Relaxed structures from a DFT study of these cases:
- a 2-atom Ti cluster on monolayer 1T-HfS2
- a single Ti adatom on monolayer 1T-HfS2
- a 3-atom Ti cluster on monolayer 1T-HfS2
- a 4-atom Ti cluster on monolayer 1T-HfS2
- a 5-atom Ti cluster on monolayer 1T-HfS2
- a 6-atom Ti cluster on monolayer 1T-HfS2

They can include metastable forms and reference structures, such as a clean host or a free molecule. Learned potentials proposed many of the starting structures, and made any amorphous part.

A slab (Hf16S32Ti5, net moment 1 μB), relaxed in PBEsol:
53
Lattice="14.3895 0 0 7.1948 12.4617 0 0 0 21.1873" pbc="T T F"
S 10.773 2.005 1.802
S 8.975 5.207 1.825
S 12.642 5.245 1.803
S 7.115 2.024 1.896
S 5.36 5.169 1.944
S 7.195 8.347 1.946
S 10.799 8.403 1.897
S 14.398 8.363 1.939
S 16.146 11.391 1.942
S 14.459 2.035 1.969
S 16.198 5.149 1.988
S 17.995 8.303 1.977
S 12.559 11.443 2.05
S 19.826 11.436 1.988
S 3.601 2.03 2.064
S 9.037 11.438 2.061
Hf 12.569 3.131 3.183
Hf 10.754 -0.001 3.32
Hf 8.933 3.076 3.259
Hf 7.212 6.217 3.287
Hf 10.805 6.31 3.269
Hf 14.373 6.269 3.319
Hf 5.44 3.121 3.434
Hf 3.606 6.233 3.421
Hf 5.397 9.336 3.422
Hf 9.01 9.302 3.435
Hf 16.186 9.349 3.411
Hf 7.194 0.007 3.45
Hf 1.833 3.1 3.461
Hf 12.587 9.342 3.451
Hf 7.229 12.434 3.457
Hf 10.817 12.446 3.552
S 10.774 4.161 4.447
S 5.421 7.254 4.843
S 16.171 7.253 4.845
S 17.993 10.41 4.846
S 9.05 0.919 4.912
S 12.534 1.122 4.878
S 3.614 4.158 4.906
S 14.282 4.162 4.878
S 7.174 4.266 4.908
S 8.882 7.225 4.91
S 12.74 7.29 4.915
S 7.199 10.366 4.906
S 14.41 10.379 4.917
S 1.767 1.055 4.963
S 5.428 1.066 5.022
S 10.784 10.335 5.022
Ti 7.368 2.169 5.794
Ti 10.671 2.35 5.766
Ti 9.214 5.059 5.774
Ti 12.274 5.172 5.764
Ti 10.8 8.099 5.791

A slab (Hf16S32Ti5, net moment 3.9 μB), relaxed in rev-vdW-DF2:
53
Lattice="14.5171 0 0 7.2586 12.5722 0 0 0 21.3752" pbc="T T F"
S 10.875 2.031 1.832
S 12.739 5.283 1.847
S 7.186 2.055 1.924
S 5.404 5.224 1.94
S 9.075 5.256 1.883
S 14.525 8.425 1.946
S 10.874 8.476 1.916
S 16.304 11.482 1.938
S 14.576 2.047 2.018
S 16.337 5.185 2.007
S 7.267 8.439 1.966
S 18.156 8.383 1.988
S 20.03 11.537 2.013
S 3.612 2.039 2.097
S 9.11 11.548 2.127
S 12.659 11.541 2.075
Hf 12.674 3.15 3.224
Hf 9.026 3.083 3.311
Hf 7.28 6.288 3.277
Hf 14.489 6.322 3.342
Hf 10.931 6.398 3.341
Hf 18.124 12.559 3.325
Hf 5.46 3.151 3.421
Hf 18.143 6.299 3.429
Hf 16.322 9.426 3.433
Hf 14.528 12.565 3.439
Hf 1.827 3.145 3.509
Hf 5.442 9.42 3.453
Hf 9.099 9.381 3.481
Hf 12.692 9.398 3.463
Hf 7.277 12.551 3.54
Hf 10.908 12.55 3.6
S 10.873 4.214 4.534
S 9.137 0.867 4.917
S 12.615 1.141 4.926
S 3.649 4.201 4.928
S 14.401 4.199 4.923
S 7.196 4.329 4.905
S 5.465 7.314 4.857
S 16.325 7.319 4.87
S 14.528 10.475 4.923
S 18.15 10.496 4.87
S 1.799 1.068 5.019
S 5.536 1.098 5.046
S 8.939 7.273 4.976
S 12.898 7.377 4.965
S 7.256 10.449 4.957
S 10.896 10.417 5.071
Ti 7.537 2.251 5.847
Ti 12.398 5.256 5.841
Ti 10.9 8.148 5.822
Ti 10.667 2.39 5.861
Ti 9.237 5.04 5.882

A slab (Hf16S32Ti5, net moment 2.4 μB), relaxed in PBEsol:
53
Lattice="14.3895 0 0 7.1948 12.4617 0 0 0 21.1873" pbc="T T F"
S 7.195 1.965 1.792
S 5.35 5.242 1.768
S 9.038 5.243 1.769
S 12.621 5.144 1.946
S 16.158 5.144 1.946
S 7.195 8.439 1.864
S 10.819 8.39 1.934
S 17.96 8.39 1.933
S 3.517 1.995 1.954
S 10.872 1.995 1.953
S 14.389 8.329 1.998
S 12.551 11.444 2.035
S 16.228 11.444 2.035
S 14.39 1.982 2.079
S 8.965 11.439 2.085
S 19.815 11.439 2.084
Hf 5.381 3.112 3.141
Hf 9.009 3.111 3.14
Hf 7.192 6.367 3.245
Hf 3.617 6.26 3.27
Hf 10.774 6.259 3.27
Hf 12.608 3.111 3.436
Hf 16.171 3.11 3.435
Hf 14.39 6.235 3.399
Hf 14.389 12.441 3.387
Hf 5.425 9.295 3.459
Hf 8.964 9.296 3.458
Hf 12.575 9.329 3.458
Hf 16.204 9.329 3.457
Hf 10.739 12.418 3.505
Hf 18.041 12.417 3.504
Hf 7.195 12.399 3.616
S 7.195 4.193 4.361
S 3.673 4.14 4.826
S 10.716 4.139 4.826
S 12.572 7.228 4.841
S 16.206 7.228 4.841
S 5.429 1.16 4.912
S 8.961 1.16 4.911
S 14.39 4.161 4.892
S 5.208 7.269 4.882
S 9.18 7.268 4.881
S 10.792 10.365 4.946
S 14.39 10.422 4.887
S 17.986 10.365 4.946
S 1.819 1.065 4.979
S 12.57 1.065 4.978
S 7.195 10.261 5.074
Ti 5.677 5.141 5.738
Ti 8.712 5.139 5.741
Ti 7.196 2.508 5.846
Ti 7.194 7.931 5.804
Ti 7.198 4.646 7.698

A slab (Hf16S32Ti5, net moment 2.4 μB), relaxed in rev-vdW-DF2:
53
Lattice="14.5171 0 0 7.2586 12.5722 0 0 0 21.3752" pbc="T T F"
S 7.258 1.987 1.817
S 5.399 5.292 1.799
S 9.117 5.292 1.801
S 7.259 8.511 1.892
S 3.548 2.016 1.978
S 10.97 2.016 1.977
S 12.736 5.19 1.972
S 16.298 5.19 1.972
S 14.517 8.402 2.022
S 10.916 8.462 1.957
S 18.119 8.463 1.956
S 14.517 2.002 2.109
S 9.042 11.538 2.113
S 12.663 11.544 2.057
S 16.371 11.544 2.057
S 19.993 11.538 2.113
Hf 5.426 3.14 3.167
Hf 9.091 3.138 3.164
Hf 3.648 6.317 3.294
Hf 10.871 6.315 3.293
Hf 7.254 6.43 3.291
Hf 14.518 6.292 3.432
Hf 14.517 12.548 3.409
Hf 12.719 3.14 3.467
Hf 16.315 3.139 3.466
Hf 5.472 9.371 3.49
Hf 9.044 9.371 3.49
Hf 12.687 9.41 3.487
Hf 16.347 9.411 3.487
Hf 10.832 12.527 3.531
Hf 18.204 12.526 3.53
Hf 7.259 12.509 3.649
S 7.259 4.224 4.397
S 5.484 1.169 4.942
S 9.034 1.17 4.94
S 3.706 4.181 4.861
S 10.812 4.18 4.861
S 14.517 4.198 4.927
S 5.24 7.333 4.928
S 9.275 7.331 4.927
S 12.685 7.294 4.876
S 16.348 7.295 4.877
S 14.517 10.515 4.919
S 1.839 1.072 5.013
S 12.678 1.072 5.013
S 10.891 10.459 4.978
S 18.143 10.46 4.978
S 7.259 10.346 5.109
Ti 5.737 5.185 5.793
Ti 8.78 5.182 5.798
Ti 7.258 7.987 5.845
Ti 7.261 2.545 5.919
Ti 7.263 4.67 7.775

A slab (Hf16S32Ti6, net moment 4 μB), relaxed in r2SCAN+rVV10:
54
Lattice="14.534 0 0 7.267 12.5868 0 0 0 21.4" pbc="T T F"
S 20.001 11.613 1.758
S 7.33 8.328 1.905
S 18.126 8.295 1.871
S 9.167 11.532 1.915
S 16.27 11.555 1.866
S 7.282 2.118 2.026
S 10.918 2.193 1.998
S 14.527 2.187 2.018
S 5.443 5.202 2.004
S 9.117 5.232 2.028
S 10.953 8.333 1.999
S 12.736 11.485 1.988
S 3.604 2.125 2.051
S 16.275 5.263 2.122
S 14.499 8.359 2.117
S 12.719 5.285 2.167
Hf 19.969 9.454 3.16
Hf 7.284 12.572 3.249
Hf 18.148 12.57 3.217
Hf 14.49 12.58 3.325
Hf 3.635 6.279 3.4
Hf 7.275 6.305 3.385
Hf 9.156 9.398 3.443
Hf 16.417 9.468 3.378
Hf 10.904 12.556 3.389
Hf 5.438 3.138 3.484
Hf 9.093 3.201 3.452
Hf 12.715 3.165 3.529
Hf 16.335 3.16 3.515
Hf 12.641 9.402 3.509
Hf 10.858 6.344 3.567
Hf 14.486 6.343 3.611
S 7.216 10.518 4.568
S 18.277 10.579 4.565
S 1.773 0.981 4.931
S 5.48 1.021 4.872
S 9.118 0.984 4.902
S 12.72 0.956 4.88
S 3.638 4.211 4.928
S 7.262 4.192 4.898
S 5.435 7.316 4.908
S 10.867 4.166 4.977
S 14.525 4.167 5.004
S 8.952 7.223 5.023
S 16.434 7.402 5.004
S 14.56 10.49 4.967
S 11.019 10.645 4.989
S 12.671 7.366 5.118
Ti 16.588 11.367 5.833
Ti 10.675 8.544 5.857
Ti 7.205 8.657 5.872
Ti 18.281 8.772 5.889
Ti 20.026 11.233 5.919
Ti 8.906 11.303 5.884

A slab (Hf16S32Ti6, net moment 6 μB), relaxed in r2SCAN+rVV10:
54
Lattice="14.534 0 0 7.267 12.5868 0 0 0 21.4" pbc="T T F"
S 5.433 5.234 1.94
S 7.282 8.404 1.899
S 10.938 8.362 1.915
S 14.501 8.358 1.925
S 18.148 8.388 1.907
S 12.707 11.546 1.948
S 16.37 11.584 1.945
S 3.59 2.093 1.978
S 7.293 2.101 1.956
S 9.104 5.228 2.029
S 16.322 5.202 1.951
S 9.066 11.609 1.961
S 20.001 11.58 2.042
S 10.975 2.128 2.117
S 14.51 2.128 2.149
S 12.74 5.175 2.109
Hf 5.41 3.141 3.329
Hf 5.431 9.403 3.344
Hf 16.314 9.415 3.283
Hf 9.107 9.458 3.26
Hf 3.635 0.006 3.419
Hf 9.072 3.112 3.417
Hf 7.223 6.31 3.377
Hf 10.932 6.304 3.437
Hf 18.1 6.273 3.403
Hf 12.723 9.434 3.377
Hf 14.505 12.566 3.379
Hf 18.142 12.581 3.444
Hf 0.022 0.011 3.509
Hf 1.855 3.2 3.506
Hf 14.599 6.29 3.459
Hf 12.775 3.17 3.631
S 5.415 7.371 4.676
S 5.46 1.04 4.84
S 10.895 10.474 4.809
S 14.524 10.49 4.816
S 1.849 1.029 4.942
S 9.06 1.028 4.891
S 7.223 4.05 4.936
S 12.724 7.369 4.886
S 9.207 7.509 4.885
S 16.233 7.516 4.933
S 7.402 10.404 4.933
S 18.021 10.46 4.913
S 3.739 4.075 4.983
S 10.82 4.241 5.042
S 12.71 1.007 5.068
S 14.579 4.229 5.084
Ti 16.564 5.415 5.824
Ti 5.526 5.457 5.882
Ti 8.85 5.454 5.884
Ti 7.173 8.15 5.947
Ti 18.264 8.269 5.905
Ti 19.988 11.305 5.861

A slab (Hf16S32Ti6, net moment 7 μB), relaxed in r2SCAN+rVV10:
54
Lattice="14.534 0 0 7.267 12.5868 0 0 0 21.4" pbc="T T F"
S 5.436 5.241 1.946
S 7.277 8.394 1.919
S 10.924 8.361 1.914
S 14.5 8.355 1.917
S 18.155 8.385 1.913
S 12.705 11.548 1.941
S 16.372 11.58 1.941
S 3.584 2.097 1.977
S 7.3 2.109 1.962
S 9.098 5.23 2.025
S 16.324 5.2 1.953
S 9.06 11.599 1.962
S 20.001 11.564 2.044
S 10.971 2.126 2.119
S 14.505 2.123 2.137
S 12.74 5.173 2.097
Hf 5.412 3.147 3.318
Hf 16.322 9.407 3.28
Hf 9.104 9.463 3.27
Hf 3.638 0.013 3.411
Hf 9.083 3.134 3.446
Hf 7.231 6.304 3.398
Hf 10.941 6.302 3.408
Hf 18.1 6.275 3.417
Hf 5.433 9.398 3.368
Hf 12.731 9.439 3.365
Hf 14.517 12.578 3.369
Hf 18.141 12.582 3.436
Hf 0.019 0.014 3.495
Hf 16.38 3.201 3.51
Hf 14.61 6.295 3.456
Hf 12.772 3.171 3.621
S 5.401 7.367 4.704
S 5.46 1.041 4.828
S 10.899 10.475 4.802
S 14.525 10.495 4.801
S 1.845 1.027 4.935
S 9.064 1.021 4.892
S 7.208 4.034 4.942
S 12.72 7.37 4.87
S 9.214 7.499 4.901
S 16.224 7.521 4.939
S 7.396 10.402 4.94
S 18.014 10.458 4.918
S 3.739 4.077 4.99
S 10.841 4.245 5.041
S 12.712 1.013 5.067
S 14.576 4.231 5.074
Ti 16.554 5.416 5.827
Ti 8.859 5.414 5.87
Ti 5.533 5.452 5.885
Ti 18.242 8.271 5.935
Ti 19.977 11.321 5.854
Ti 7.162 8.144 5.959

A slab (Hf16S32Ti6), relaxed in r2SCAN+rVV10:
54
Lattice="14.534 0 0 7.267 12.5868 0 0 0 21.4" pbc="T T F"
S 12.685 11.525 1.833
S 16.414 11.579 1.815
S 3.637 2.164 1.945
S 10.806 8.312 1.939
S 14.493 8.311 1.865
S 9.002 11.465 1.928
S 14.524 2.107 1.993
S 7.286 2.215 1.977
S 10.907 2.165 1.98
S 12.67 5.238 2.027
S 16.391 5.286 2.044
S 18.259 8.34 2.017
S 20.015 11.455 1.99
S 5.517 5.311 2.168
S 9.06 5.285 2.174
S 7.27 8.306 2.155
Hf 7.278 0.051 3.243
Hf 16.342 9.426 3.178
Hf 10.852 12.534 3.196
Hf 10.942 0.011 3.288
Hf 12.602 9.357 3.328
Hf 16.333 3.146 3.416
Hf 5.442 3.169 3.428
Hf 14.488 6.309 3.392
Hf 7.279 12.581 3.419
Hf 9.11 3.176 3.494
Hf 12.724 3.166 3.456
Hf 3.637 6.29 3.538
Hf 5.499 9.422 3.531
Hf 9.145 9.405 3.51
Hf 10.929 6.352 3.569
Hf 7.334 6.335 3.695
S 14.513 10.497 4.423
S 1.841 1.034 4.804
S 5.293 1.025 4.81
S 12.705 1.016 4.841
S 9.244 1.024 4.868
S 3.623 4.169 4.922
S 14.554 4.202 4.88
S 16.3 7.464 4.92
S 7.279 10.517 4.938
S 18.064 10.499 4.871
S 10.834 10.67 4.897
S 10.927 4.18 4.971
S 12.829 7.241 5.02
S 5.416 7.362 5.038
S 7.258 4.001 5.108
S 9.136 7.381 5.14
Ti 11.116 8.582 5.845
Ti 12.934 11.454 5.782
Ti 14.449 8.815 5.936
Ti 16.007 11.485 5.851
Ti 7.245 1.541 6.011
Ti 14.358 11.139 7.807

A slab (Hf16S32Ti6, net moment 2 μB), relaxed in r2SCAN+rVV10:
54
Lattice="14.534 0 0 7.267 12.5868 0 0 0 21.4" pbc="T T F"
S 14.561 2.118 1.839
S 10.861 2.176 1.839
S 20.026 11.47 1.834
S 3.703 2.039 1.942
S 16.339 5.34 1.929
S 12.682 5.374 1.945
S 9.181 11.446 1.94
S 7.268 2.024 2.026
S 5.468 5.251 1.981
S 9.097 5.295 2.009
S 7.319 8.37 1.998
S 18.105 8.428 2.016
S 16.224 11.47 1.98
S 10.926 8.401 2.202
S 14.441 8.432 2.177
S 12.699 11.436 2.186
Hf 18.126 12.565 3.056
Hf 1.824 3.16 3.187
Hf 12.732 3.283 3.309
Hf 7.392 12.522 3.313
Hf 5.455 3.159 3.409
Hf 9.106 3.171 3.367
Hf 3.649 6.295 3.4
Hf 7.283 6.302 3.446
Hf 5.486 9.449 3.358
Hf 14.503 6.249 3.477
Hf 16.319 9.39 3.527
Hf 9.053 9.463 3.55
Hf 10.836 12.579 3.48
Hf 14.469 12.579 3.534
Hf 10.909 6.253 3.561
Hf 12.668 9.404 3.708
S 12.708 1.035 4.381
S 3.627 4.195 4.793
S 9.235 1.017 4.859
S 5.433 1.077 4.933
S 1.891 1.259 4.887
S 7.271 4.171 4.857
S 14.771 4.182 4.885
S 16.372 7.319 4.928
S 5.431 7.359 4.852
S 18.218 10.634 4.855
S 10.739 4.152 4.985
S 9.047 7.322 4.979
S 7.154 10.369 4.962
S 14.567 10.505 5.03
S 12.731 7.2 5.135
S 10.784 10.566 5.138
Ti 14.325 2.014 5.76
Ti 11.304 2.002 5.896
Ti 12.782 4.813 5.861
Ti 8.74 11.803 5.864
Ti 20.119 11.917 5.909
Ti 13.109 1.281 7.793

A slab (Hf16S32Ti6, net moment 1 μB), relaxed in PBEsol:
54
Lattice="14.3895 0 0 7.1948 12.4617 0 0 0 21.1873" pbc="T T F"
S 5.399 5.149 1.808
S 7.228 8.331 1.81
S 17.955 8.33 1.808
S 3.552 2.06 1.944
S 7.241 2.061 1.942
S 9.073 5.145 1.919
S 16.103 5.143 1.919
S 10.821 8.281 1.943
S 14.36 8.279 1.944
S 8.981 11.469 1.947
S 16.203 11.468 1.946
S 19.783 11.521 1.914
S 12.588 11.424 1.961
S 10.847 2.104 2.079
S 14.335 2.106 2.082
S 12.593 5.129 2.077
Hf 7.236 6.21 3.241
Hf 17.944 6.205 3.244
Hf 19.785 9.407 3.248
Hf 5.394 3.113 3.289
Hf 16.197 9.349 3.293
Hf 8.982 9.351 3.301
Hf 1.803 3.115 3.444
Hf 8.991 3.105 3.443
Hf 10.797 6.235 3.428
Hf 14.396 6.24 3.442
Hf 12.592 9.351 3.399
Hf 7.191 12.455 3.447
Hf 10.791 12.459 3.409
Hf 14.391 12.456 3.402
Hf 17.991 12.446 3.457
Hf 12.585 3.106 3.599
S 5.391 7.274 4.434
S 5.398 1.06 4.832
S 10.777 10.373 4.834
S 14.409 10.373 4.833
S 1.81 1.031 4.913
S 8.975 1.03 4.916
S 3.691 4.09 4.896
S 7.101 4.082 4.894
S 12.588 7.286 4.906
S 9.01 7.388 4.899
S 16.182 7.378 4.894
S 7.301 10.339 4.912
S 17.884 10.338 4.906
S 10.742 4.183 5.047
S 14.436 4.181 5.046
S 12.591 0.994 5.053
Ti 8.811 5.3 5.792
Ti 16.363 5.292 5.797
Ti 5.401 5.474 5.78
Ti 6.945 8.154 5.794
Ti 18.222 8.165 5.779
Ti 19.787 11.232 5.794

A slab (Hf16S32Ti6, net moment 0.4 μB), relaxed in rev-vdW-DF2:
54
Lattice="14.5171 0 0 7.2586 12.5722 0 0 0 21.3752" pbc="T T F"
S 5.447 5.192 1.838
S 18.12 8.41 1.847
S 7.283 8.403 1.855
S 19.96 11.617 1.923
S 3.584 2.086 1.972
S 7.303 2.076 1.963
S 9.141 5.19 1.952
S 16.263 5.196 1.968
S 14.486 8.348 1.97
S 10.923 8.353 1.959
S 12.702 11.523 1.983
S 9.063 11.572 1.958
S 16.338 11.569 1.962
S 10.94 2.121 2.1
S 14.459 2.123 2.105
S 12.702 5.173 2.101
Hf 5.457 3.138 3.317
Hf 7.296 6.265 3.292
Hf 18.138 6.283 3.268
Hf 9.063 9.434 3.304
Hf 16.339 9.438 3.314
Hf 19.963 9.523 3.311
Hf 12.7 9.431 3.429
Hf 10.888 12.567 3.431
Hf 14.515 12.563 3.433
Hf 1.808 3.129 3.472
Hf 9.073 3.128 3.472
Hf 10.889 6.285 3.453
Hf 14.514 6.289 3.471
Hf 18.151 12.561 3.471
Hf 21.763 12.559 3.464
Hf 12.694 3.136 3.628
S 5.445 7.351 4.502
S 1.825 1.034 4.941
S 9.055 1.032 4.944
S 5.442 1.066 4.865
S 3.725 4.138 4.935
S 7.169 4.101 4.937
S 12.697 7.344 4.939
S 16.334 7.44 4.935
S 9.103 7.464 4.931
S 7.404 10.44 4.95
S 18.009 10.446 4.947
S 10.876 10.468 4.86
S 14.531 10.463 4.865
S 12.7 0.98 5.086
S 10.831 4.223 5.081
S 14.54 4.206 5.085
Ti 16.48 5.321 5.848
Ti 8.876 5.362 5.841
Ti 5.474 5.517 5.842
Ti 18.394 8.275 5.843
Ti 19.968 11.281 5.821
Ti 7.025 8.237 5.859

A slab (Hf16S32Ti6, net moment 2 μB), relaxed in PBEsol:
54
Lattice="14.3895 0 0 7.1948 12.4617 0 0 0 21.1873" pbc="T T F"
S 14.421 2.093 1.764
S 10.755 2.15 1.78
S 19.829 11.351 1.776
S 3.675 2.018 1.901
S 12.555 5.341 1.896
S 16.176 5.294 1.897
S 9.104 11.318 1.894
S 16.044 11.342 1.932
S 7.197 2.005 1.985
S 5.421 5.206 1.955
S 9.003 5.248 1.974
S 7.25 8.284 1.972
S 17.924 8.345 1.981
S 14.285 8.353 2.134
S 12.575 11.313 2.136
S 10.812 8.318 2.164
Hf 17.93 12.426 3.013
Hf 1.803 3.125 3.156
Hf 12.607 3.256 3.239
Hf 7.319 12.393 3.243
Hf 9.021 3.133 3.335
Hf 5.428 9.36 3.333
Hf 5.403 3.131 3.383
Hf 3.616 6.233 3.379
Hf 7.215 6.242 3.436
Hf 14.358 6.198 3.445
Hf 10.743 12.453 3.443
Hf 10.799 6.197 3.531
Hf 16.148 9.292 3.499
Hf 8.964 9.369 3.531
Hf 14.321 12.453 3.502
Hf 12.535 9.313 3.69
S 12.583 1.033 4.295
S 9.145 0.992 4.833
S 1.881 1.241 4.85
S 3.579 4.145 4.773
S 7.209 4.12 4.841
S 14.609 4.136 4.85
S 5.373 7.297 4.84
S 18.022 10.538 4.83
S 5.377 1.067 4.912
S 10.657 4.1 4.944
S 16.206 7.242 4.912
S 7.08 10.281 4.942
S 8.965 7.25 4.973
S 14.422 10.404 5.01
S 12.608 7.13 5.119
S 10.675 10.473 5.119
Ti 14.186 1.973 5.68
Ti 11.192 1.954 5.811
Ti 12.654 4.79 5.817
Ti 8.664 11.68 5.813
Ti 19.885 11.822 5.801
Ti 12.986 1.257 7.704

A slab (Hf16S32Ti6, net moment 2 μB), relaxed in rev-vdW-DF2:
54
Lattice="14.5171 0 0 7.2586 12.5722 0 0 0 21.3752" pbc="T T F"
S 14.551 2.114 1.805
S 10.855 2.17 1.814
S 20.006 11.456 1.807
S 3.707 2.039 1.925
S 16.322 5.339 1.919
S 12.669 5.38 1.923
S 9.18 11.425 1.921
S 7.26 2.019 2.011
S 5.466 5.249 1.978
S 9.081 5.29 1.996
S 7.31 8.357 1.991
S 18.081 8.42 2.005
S 16.188 11.445 1.954
S 10.906 8.39 2.183
S 14.417 8.427 2.156
S 12.687 11.419 2.161
Hf 18.089 12.537 3.033
Hf 1.824 3.157 3.18
Hf 12.722 3.287 3.285
Hf 7.388 12.505 3.29
Hf 5.452 3.158 3.414
Hf 9.098 3.16 3.361
Hf 3.648 6.289 3.408
Hf 5.475 9.442 3.357
Hf 7.277 6.296 3.461
Hf 14.487 6.25 3.472
Hf 16.292 9.375 3.529
Hf 10.835 12.566 3.471
Hf 14.447 12.562 3.535
Hf 10.895 6.249 3.556
Hf 9.042 9.451 3.554
Hf 12.646 9.395 3.708
S 12.689 1.037 4.343
S 3.619 4.187 4.808
S 9.227 1.003 4.868
S 5.426 1.075 4.948
S 1.906 1.262 4.896
S 7.271 4.159 4.875
S 14.754 4.18 4.895
S 16.349 7.309 4.945
S 5.423 7.359 4.872
S 18.186 10.629 4.864
S 10.735 4.141 4.988
S 9.044 7.314 5
S 7.141 10.358 4.982
S 14.544 10.492 5.045
S 12.719 7.19 5.149
S 10.766 10.565 5.15
Ti 14.308 1.998 5.74
Ti 11.3 1.982 5.875
Ti 12.766 4.818 5.859
Ti 8.73 11.789 5.856
Ti 20.078 11.927 5.869
Ti 13.098 1.271 7.777
